Relaxed structures: P-3m1 SrZn2As2(0001) on P63/mmc BN(0001)

1 cell of SrZn2As2(0001) on 3 of BN(0001), with [2-1-10] along [1-100]; the film is strained by +3.1% and +3.1% in the plane and −1.8% along its normal. The learned potential PET-MAD placed the film on the substrate, for up to three pairs of terminations. DFT then relaxed up to 6 Å on each side of the interface, with the rest of the substrate held and the rest of the film rigid, and the same atoms of each slab alone.

The interface (8 As, 18 B, 18 N, 4 Sr and 8 Zn atoms), relaxed in r2SCAN+rVV10:
56
Lattice="0 4.3341 0 -3.7534 -2.1671 0 0 0 60.48" pbc="T T F"
B -3.737 -0.722 7.239
N -3.737 0.723 7.238
N -1.235 0.723 7.238
B -2.486 1.445 7.239
N -2.486 2.89 7.238
B -1.234 3.612 7.239
B -1.261 0.713 10.562
N -2.512 1.436 10.562
N -0.01 1.436 10.562
B -2.512 2.88 10.562
B -0.01 2.88 10.562
N -1.261 3.603 10.562
N -2.502 -1.445 13.93
B -1.251 -0.722 13.93
N -1.251 0.722 13.93
B -2.502 1.445 13.93
B 0 1.445 13.93
N 0 2.889 13.93
B -2.502 -1.445 17.166
N -1.251 -0.722 17.166
B -1.251 0.722 17.166
N -2.502 1.445 17.166
N 0 1.445 17.166
B 0 2.889 17.166
B -3.744 -0.729 20.524
N -3.744 0.716 20.525
N -1.242 0.716 20.524
B -2.493 1.438 20.526
N -2.493 2.883 20.525
B -1.242 3.605 20.525
B -1.263 0.695 23.898
N -2.51 1.419 23.852
N -0.008 1.419 23.942
B -2.506 2.86 23.898
B -0.006 2.868 23.899
N -1.259 3.586 23.895
Zn -0.003 1.411 27.127
As -2.506 1.41 27.484
Sr -1.256 3.58 29.533
As -0.001 1.411 31.456
Zn -2.501 1.41 32.141
Zn -3.748 -0.756 34.017
As -2.496 1.412 34.703
Sr -1.246 3.579 36.635
As -3.75 -0.754 38.571
Zn -2.501 1.41 39.254
Zn -3.748 -0.756 41.13
As -2.496 1.412 41.816
Sr -1.246 3.579 43.748
As -3.75 -0.754 45.684
Zn -2.501 1.41 46.367
Zn -3.748 -0.756 48.243
As -2.496 1.412 48.929
Sr -1.244 3.582 50.864
As -3.75 -0.756 52.923
Zn -2.497 1.411 53.242

The strained slab of P-3m1 SrZn2As2(0001) alone (8 As, 4 Sr and 8 Zn atoms), relaxed in r2SCAN+rVV10:
20
Lattice="0 4.3341 0 -3.7534 -2.1671 0 0 0 40.32" pbc="T T F"
Zn -0.002 1.411 7.112
As -2.506 1.411 7.432
Sr -1.254 3.579 9.493
As -0.001 1.411 11.429
Zn -2.501 1.41 12.107
Zn -3.748 -0.756 13.984
As -2.496 1.412 14.67
Sr -1.246 3.579 16.602
As -3.75 -0.754 18.538
Zn -2.501 1.41 19.221
Zn -3.748 -0.756 21.097
As -2.496 1.412 21.783
Sr -1.246 3.579 23.715
As -3.75 -0.754 25.651
Zn -2.501 1.41 26.333
Zn -3.748 -0.756 28.21
As -2.496 1.412 28.896
Sr -1.244 3.582 30.83
As -3.75 -0.756 32.89
Zn -2.497 1.411 33.208
